Relaxed structures: C2/m TaSb2(001) on I4/mmm Pt2Si(101)

6 cells of TaSb2(001) on 8 of Pt2Si(101), with [1-50] along [15-1]; the film is strained by +0.1% and −0.4% in the plane and +0.0% along its normal. The learned potential PET-MAD placed the film on the substrate, for up to three pairs of terminations. DFT then relaxed up to 6 Å on each side of the interface, with the rest of the substrate held and the rest of the film rigid, and the same atoms of each slab alone.

The interface (64 Pt, 48 Sb, 32 Si and 24 Ta atoms), relaxed in r2SCAN+rVV10:
168
Lattice="9.8447 -3.5694 0 1.9689 10.7082 0 0 0 40.32" pbc="T T F"
Pt 7.873 -1.983 7.396
Pt 1.966 1.586 7.396
Pt 5.904 1.586 7.396
Pt 9.842 1.586 7.396
Pt 3.935 5.156 7.396
Pt 7.873 5.156 7.396
Pt 1.966 8.725 7.396
Pt 5.904 8.725 7.396
Si 9.843 -3.193 7.875
Si 3.936 0.376 7.875
Si 7.874 0.376 7.875
Si 1.968 3.946 7.875
Si 5.905 3.946 7.875
Si 9.843 3.946 7.875
Si 3.936 7.515 7.875
Si 7.874 7.515 7.875
Pt 5.905 -0.781 8.835
Pt 9.843 -0.781 8.835
Pt 3.936 2.788 8.835
Pt 7.874 2.788 8.835
Pt 1.967 6.358 8.835
Pt 5.905 6.358 8.835
Pt 9.843 6.358 8.835
Pt 3.936 9.927 8.835
Pt 9.844 -3.152 10.411
Pt 3.937 0.417 10.411
Pt 7.875 0.417 10.411
Pt 1.968 3.987 10.411
Pt 5.906 3.987 10.411
Pt 9.844 3.987 10.411
Pt 3.937 7.556 10.411
Pt 7.875 7.556 10.411
Si 5.906 -0.802 11.243
Si 9.844 -0.802 11.243
Si 3.937 2.768 11.243
Si 7.875 2.768 11.243
Si 1.968 6.337 11.243
Si 5.906 6.337 11.243
Si 9.844 6.337 11.243
Si 3.937 9.907 11.243
Pt 7.876 -2.017 12.048
Pt 1.969 1.553 12.048
Pt 5.907 1.553 12.048
Pt 9.845 1.553 12.048
Pt 3.938 5.122 12.048
Pt 7.876 5.122 12.048
Pt 1.969 8.691 12.048
Pt 5.907 8.691 12.048
Pt 5.907 -0.931 13.691
Pt 9.845 -0.931 13.691
Pt 3.938 2.639 13.691
Pt 7.876 2.639 13.691
Pt 1.969 6.208 13.691
Pt 5.907 6.208 13.691
Pt 9.845 6.208 13.691
Pt 3.938 9.778 13.691
Si 7.88 -2.152 14.507
Si 1.962 1.416 14.511
Si 5.897 1.411 14.501
Si 9.846 1.408 14.488
Si 3.942 4.983 14.496
Si 7.874 4.987 14.496
Si 1.963 8.569 14.502
Si 5.906 8.566 14.498
Pt 9.851 -3.352 15.341
Pt 3.915 0.214 15.328
Pt 7.862 0.188 15.317
Pt 1.986 3.743 15.315
Pt 5.912 3.753 15.328
Pt 9.844 3.769 15.322
Pt 3.928 7.347 15.315
Pt 7.881 7.352 15.313
Pt 9.865 1.329 16.888
Pt 5.885 1.357 16.938
Pt 3.948 4.924 16.927
Pt 7.869 4.966 16.934
Pt 5.892 8.542 16.919
Pt 1.939 8.561 16.939
Pt 7.888 -2.196 16.958
Pt 1.964 1.383 16.99
Si 3.919 7.304 17.744
Si 3.939 0.185 17.828
Si 7.895 0.173 17.785
Si 1.991 3.774 17.798
Si 5.939 3.811 17.803
Si 9.841 3.778 17.764
Si 7.829 7.287 17.759
Si 9.823 -3.413 17.865
Pt 7.888 2.469 18.418
Pt 5.888 -1.073 18.521
Pt 1.922 6.101 18.465
Pt 9.853 -1.056 18.591
Pt 3.97 2.52 18.606
Pt 5.837 6.163 18.582
Pt 9.755 6.194 18.641
Pt 3.905 9.706 18.559
Ta 2.235 1.705 20.336
Ta 8.485 -2.442 20.389
Ta 6.101 2.522 20.358
Ta 9.701 3.142 20.378
Ta 3.463 7.241 20.399
Ta 7.083 7.758 20.41
Sb 10.044 0.27 20.932
Sb 3.849 4.364 20.879
Sb 2.886 -1.047 21.031
Sb 6.471 -0.335 21.006
Sb 7.5 4.934 20.964
Sb 11.116 5.489 20.999
Sb 0.648 0.837 22.53
Sb 4.301 1.47 22.471
Sb 7.962 2.095 22.549
Sb 1.739 6.216 22.54
Sb 5.323 6.782 22.56
Sb 8.904 7.378 22.607
Ta 8.398 -0.855 23.048
Ta 2.157 3.281 22.997
Ta 4.807 -1.457 23.084
Ta 5.773 3.901 23.076
Ta 9.419 4.505 23.124
Ta 3.173 8.659 23.124
Sb 2.851 -0.862 25.072
Sb 6.461 -0.267 25.072
Sb 10.071 0.328 25.072
Sb 3.836 4.492 25.072
Sb 7.445 5.087 25.072
Sb 11.055 5.682 25.072
Sb 8.649 -2.344 25.566
Sb 2.414 1.821 25.566
Sb 6.024 2.416 25.566
Sb 9.634 3.01 25.566
Sb 3.399 7.175 25.566
Sb 7.009 7.77 25.566
Ta 6.698 -1.751 27.551
Ta 0.463 2.413 27.551
Ta 4.073 3.008 27.551
Ta 7.683 3.603 27.551
Ta 1.448 7.768 27.551
Ta 5.057 8.363 27.551
Sb 4.541 0.148 28.118
Sb 8.151 0.743 28.118
Sb 1.916 4.907 28.118
Sb 5.526 5.502 28.118
Sb 9.135 6.097 28.118
Sb 2.9 10.261 28.118
Sb 8.617 -2.13 29.75
Sb 2.382 2.034 29.75
Sb 5.991 2.629 29.75
Sb 9.601 3.224 29.75
Sb 3.366 7.388 29.75
Sb 6.976 7.983 29.75
Ta 2.848 -0.844 30.265
Ta 6.457 -0.249 30.265
Ta 10.067 0.346 30.265
Ta 3.832 4.51 30.265
Ta 7.442 5.105 30.265
Ta 11.052 5.7 30.265
Sb 0.884 -0.179 32.283
Sb 4.494 0.416 32.283
Sb 8.104 1.011 32.283
Sb 1.869 5.175 32.283
Sb 5.479 5.77 32.283
Sb 9.088 6.365 32.283
Sb 6.645 -1.424 32.95
Sb 10.255 -0.829 32.95
Sb 4.02 3.335 32.95
Sb 7.629 3.93 32.95
Sb 11.239 4.525 32.95
Sb 5.004 8.69 32.95

The strained slab of C2/m TaSb2(001) alone (48 Sb and 24 Ta atoms), relaxed in r2SCAN+rVV10:
72
Lattice="9.8447 -3.5694 0 1.9689 10.7082 0 0 0 25.6" pbc="T T F"
Sb 2.821 -0.929 6.59
Sb 6.431 -0.334 6.595
Sb 10.04 0.261 6.591
Sb 3.805 4.425 6.594
Sb 7.415 5.02 6.591
Sb 11.025 5.615 6.595
Ta 8.58 -2.135 6.685
Ta 2.345 2.029 6.685
Ta 5.955 2.624 6.685
Ta 9.565 3.219 6.685
Ta 3.33 7.383 6.685
Ta 6.939 7.978 6.685
Sb 0.686 0.842 8.584
Sb 4.296 1.437 8.584
Sb 7.905 2.032 8.584
Sb 1.67 6.197 8.584
Sb 5.28 6.791 8.584
Sb 8.89 7.386 8.584
Ta 4.761 -1.436 9.025
Ta 8.371 -0.842 9.025
Ta 2.136 3.323 9.025
Ta 5.746 3.918 9.025
Ta 9.355 4.513 9.025
Ta 3.12 8.677 9.025
Sb 2.81 -0.835 11.066
Sb 6.42 -0.24 11.066
Sb 10.029 0.355 11.066
Sb 3.794 4.519 11.066
Sb 7.404 5.114 11.066
Sb 11.014 5.709 11.066
Sb 8.608 -2.317 11.56
Sb 2.373 1.848 11.56
Sb 5.983 2.443 11.56
Sb 9.593 3.038 11.56
Sb 3.358 7.202 11.56
Sb 6.967 7.797 11.56
Ta 6.657 -1.724 13.545
Ta 10.267 -1.129 13.545
Ta 4.032 3.035 13.545
Ta 7.641 3.63 13.545
Ta 11.251 4.225 13.545
Ta 5.016 8.39 13.545
Sb 4.5 0.175 14.112
Sb 8.109 0.77 14.112
Sb 1.875 4.934 14.112
Sb 5.484 5.529 14.112
Sb 9.094 6.124 14.112
Sb 2.859 10.289 14.112
Sb 8.575 -2.103 15.744
Sb 2.34 2.061 15.744
Sb 5.95 2.656 15.744
Sb 9.56 3.251 15.744
Sb 3.325 7.415 15.744
Sb 6.935 8.01 15.744
Ta 2.806 -0.817 16.259
Ta 6.416 -0.222 16.259
Ta 10.026 0.373 16.259
Ta 3.791 4.537 16.259
Ta 7.401 5.132 16.259
Ta 11.01 5.727 16.259
Sb 0.843 -0.152 18.277
Sb 4.453 0.443 18.277
Sb 8.062 1.038 18.277
Sb 1.827 5.202 18.277
Sb 5.437 5.797 18.277
Sb 9.047 6.392 18.277
Sb 6.604 -1.397 18.944
Sb 10.213 -0.802 18.944
Sb 3.978 3.363 18.944
Sb 7.588 3.957 18.944
Sb 11.198 4.552 18.944
Sb 4.963 8.717 18.944

The interface (64 Pt, 48 Sb, 32 Si and 24 Ta atoms), relaxed in r2SCAN+rVV10:
168
Lattice="9.8447 -3.5694 0 1.9689 10.7082 0 0 0 40.32" pbc="T T F"
Pt 7.873 -1.983 6.904
Pt 1.966 1.586 6.904
Pt 5.904 1.586 6.904
Pt 9.842 1.586 6.904
Pt 3.935 5.156 6.904
Pt 7.873 5.156 6.904
Pt 1.966 8.725 6.904
Pt 5.904 8.725 6.904
Si 9.843 -3.193 7.383
Si 3.936 0.376 7.383
Si 7.874 0.376 7.383
Si 1.968 3.946 7.383
Si 5.905 3.946 7.383
Si 9.843 3.946 7.383
Si 3.936 7.515 7.383
Si 7.874 7.515 7.383
Pt 5.905 -0.781 8.344
Pt 9.843 -0.781 8.344
Pt 3.936 2.788 8.344
Pt 7.874 2.788 8.344
Pt 1.967 6.358 8.344
Pt 5.905 6.358 8.344
Pt 9.843 6.358 8.344
Pt 3.936 9.927 8.344
Pt 9.844 -3.152 9.92
Pt 3.937 0.417 9.92
Pt 7.875 0.417 9.92
Pt 1.968 3.987 9.92
Pt 5.906 3.987 9.92
Pt 9.844 3.987 9.92
Pt 3.937 7.556 9.92
Pt 7.875 7.556 9.92
Si 5.906 -0.802 10.752
Si 9.844 -0.802 10.752
Si 3.937 2.768 10.752
Si 7.875 2.768 10.752
Si 1.968 6.337 10.752
Si 5.906 6.337 10.752
Si 9.844 6.337 10.752
Si 3.937 9.907 10.752
Pt 7.876 -2.017 11.557
Pt 1.969 1.553 11.557
Pt 5.907 1.553 11.557
Pt 9.845 1.553 11.557
Pt 3.938 5.122 11.557
Pt 7.876 5.122 11.557
Pt 1.969 8.691 11.557
Pt 5.907 8.691 11.557
Pt 5.907 -0.931 13.199
Pt 9.845 -0.931 13.199
Pt 3.938 2.639 13.199
Pt 7.876 2.639 13.199
Pt 1.969 6.208 13.199
Pt 5.907 6.208 13.199
Pt 9.845 6.208 13.199
Pt 3.938 9.778 13.199
Si 7.871 -2.151 14.008
Si 1.964 1.415 14
Si 5.907 1.422 14.008
Si 9.855 1.411 14.03
Si 3.933 4.962 14.047
Si 7.871 4.969 14.029
Si 1.964 8.551 14.005
Si 5.911 8.553 14.002
Pt 9.831 -3.366 14.816
Pt 3.932 0.202 14.813
Pt 7.877 0.198 14.828
Pt 9.851 3.726 14.827
Pt 3.955 7.3 14.781
Pt 7.881 7.318 14.817
Pt 1.959 3.734 14.859
Pt 5.89 3.736 14.858
Pt 5.909 1.321 16.448
Pt 1.999 8.377 16.412
Pt 5.906 8.479 16.436
Pt 7.858 -2.171 16.465
Pt 9.845 1.264 16.493
Pt 1.936 1.351 16.457
Pt 3.901 4.788 16.54
Pt 7.885 4.764 16.46
Si 9.813 -3.469 17.227
Si 3.937 7.151 17.17
Si 7.892 7.198 17.214
Si 3.947 0.081 17.252
Si 7.886 0.07 17.328
Si 9.852 3.622 17.335
Si 1.941 3.63 17.378
Si 5.901 3.632 17.39
Pt 5.916 6.007 17.9
Pt 9.844 6.002 17.853
Pt 3.88 9.654 18.024
Pt 5.831 -1.059 18.232
Pt 3.929 2.365 18.224
Pt 7.862 2.365 18.214
Pt 1.899 5.958 18.237
Pt 9.816 -1.19 18.433
Sb 2.16 0.975 19.709
Sb 5.908 1.193 19.757
Sb 6.721 7.646 19.77
Sb 3.131 7.81 19.81
Sb 9.767 1.379 19.863
Sb 10.391 7.481 19.888
Ta 3.982 2.063 21.633
Ta 7.654 2.591 21.587
Ta 0.32 1.517 21.686
Ta 1.374 6.77 21.662
Ta 8.542 8.096 21.8
Ta 4.987 7.479 21.852
Sb 5.478 4.518 21.987
Sb 9.035 5.086 22.032
Sb 1.894 3.935 22.146
Sb 4.416 -0.76 22.225
Sb 8.03 -0.206 22.215
Sb 2.788 9.41 22.303
Sb 2.302 1.109 23.797
Sb 5.918 1.698 23.752
Sb 9.493 2.278 23.785
Sb 3.256 6.422 23.824
Sb 8.524 -3.068 23.854
Sb 6.915 7.014 23.88
Ta 9.98 -0.6 24.335
Ta 3.785 3.552 24.315
Ta 7.354 4.137 24.293
Ta 10.928 4.723 24.302
Ta 6.365 -1.193 24.379
Ta 4.748 8.891 24.362
Sb 4.42 -0.606 26.334
Sb 8.03 -0.011 26.334
Sb 1.794 4.154 26.334
Sb 5.404 4.748 26.334
Sb 9.014 5.343 26.334
Sb 2.779 9.508 26.334
Sb 0.373 1.482 26.828
Sb 3.983 2.077 26.828
Sb 7.593 2.672 26.828
Sb 1.358 6.836 26.828
Sb 4.967 7.431 26.828
Sb 8.577 8.026 26.828
Ta 8.27 -1.494 28.827
Ta 2.034 2.67 28.827
Ta 5.644 3.265 28.827
Ta 9.254 3.86 28.827
Ta 3.019 8.024 28.827
Ta 6.629 8.619 28.827
Sb 2.495 -0.189 29.288
Sb 6.105 0.406 29.288
Sb 9.715 1.001 29.288
Sb 3.48 5.166 29.288
Sb 7.09 5.76 29.288
Sb 10.699 6.355 29.288
Sb 0.357 1.614 31.073
Sb 3.966 2.209 31.073
Sb 7.576 2.804 31.073
Sb 1.341 6.969 31.073
Sb 4.951 7.563 31.073
Sb 8.56 8.158 31.073
Ta 4.419 -0.6 31.362
Ta 8.029 -0.005 31.362
Ta 1.794 4.16 31.362
Ta 5.403 4.755 31.362
Ta 9.013 5.349 31.362
Ta 2.778 9.514 31.362
Sb 6.273 -0.64 33.424
Sb 9.883 -0.045 33.424
Sb 3.648 4.119 33.424
Sb 7.258 4.714 33.424
Sb 10.868 5.309 33.424
Sb 4.633 9.473 33.424

The strained slab of C2/m TaSb2(001) alone (48 Sb and 24 Ta atoms), relaxed in r2SCAN+rVV10:
72
Lattice="9.8447 -3.5694 0 1.9689 10.7082 0 0 0 26.88" pbc="T T F"
Sb 2.918 7.574 6.625
Sb 6.814 8.251 6.625
Sb 2.345 0.743 6.655
Sb 5.745 2.902 6.655
Sb 10.628 7.267 6.662
Sb 9.609 1.607 6.852
Ta 0.387 1.461 8.526
Ta 3.877 2.1 8.559
Ta 7.706 2.672 8.608
Ta 1.252 6.765 8.625
Ta 4.944 7.48 8.585
Ta 8.709 8.063 8.577
Sb 4.458 -0.714 8.994
Sb 8.106 -0.204 9.024
Sb 1.792 3.948 9.037
Sb 5.42 4.646 8.971
Sb 9.06 5.155 9.016
Sb 2.775 9.375 9.013
Sb 5.901 1.682 10.645
Sb 8.583 -3.049 10.727
Sb 2.259 1.085 10.699
Sb 3.264 6.429 10.681
Sb 6.942 7.039 10.652
Sb 9.503 2.305 10.818
Ta 4.754 8.855 11.123
Ta 6.382 -1.225 11.193
Ta 9.985 -0.58 11.237
Ta 3.762 3.527 11.174
Ta 7.353 4.146 11.178
Ta 10.965 4.737 11.199
Sb 4.426 -0.604 13.193
Sb 8.036 -0.01 13.193
Sb 1.801 4.155 13.193
Sb 5.411 4.75 13.193
Sb 9.02 5.345 13.193
Sb 2.785 9.509 13.193
Sb 0.38 1.483 13.687
Sb 3.99 2.078 13.687
Sb 7.599 2.673 13.687
Sb 1.364 6.838 13.687
Sb 4.974 7.432 13.687
Sb 8.584 8.027 13.687
Ta 8.276 -1.493 15.686
Ta 2.041 2.671 15.686
Ta 5.651 3.266 15.686
Ta 9.26 3.861 15.686
Ta 3.025 8.025 15.686
Ta 6.635 8.62 15.686
Sb 2.502 -0.187 16.147
Sb 6.112 0.408 16.147
Sb 9.721 1.002 16.147
Sb 3.486 5.167 16.147
Sb 7.096 5.762 16.147
Sb 10.706 6.357 16.147
Sb 0.363 1.616 17.932
Sb 3.973 2.211 17.932
Sb 7.582 2.805 17.932
Sb 1.347 6.97 17.932
Sb 4.957 7.565 17.932
Sb 8.567 8.16 17.932
Ta 4.425 -0.598 18.221
Ta 8.035 -0.003 18.221
Ta 1.8 4.161 18.221
Ta 5.41 4.756 18.221
Ta 9.02 5.351 18.221
Ta 2.785 9.515 18.221
Sb 6.28 -0.639 20.283
Sb 9.89 -0.044 20.283
Sb 3.655 4.12 20.283
Sb 7.264 4.715 20.283
Sb 10.874 5.31 20.283
Sb 4.639 9.474 20.283
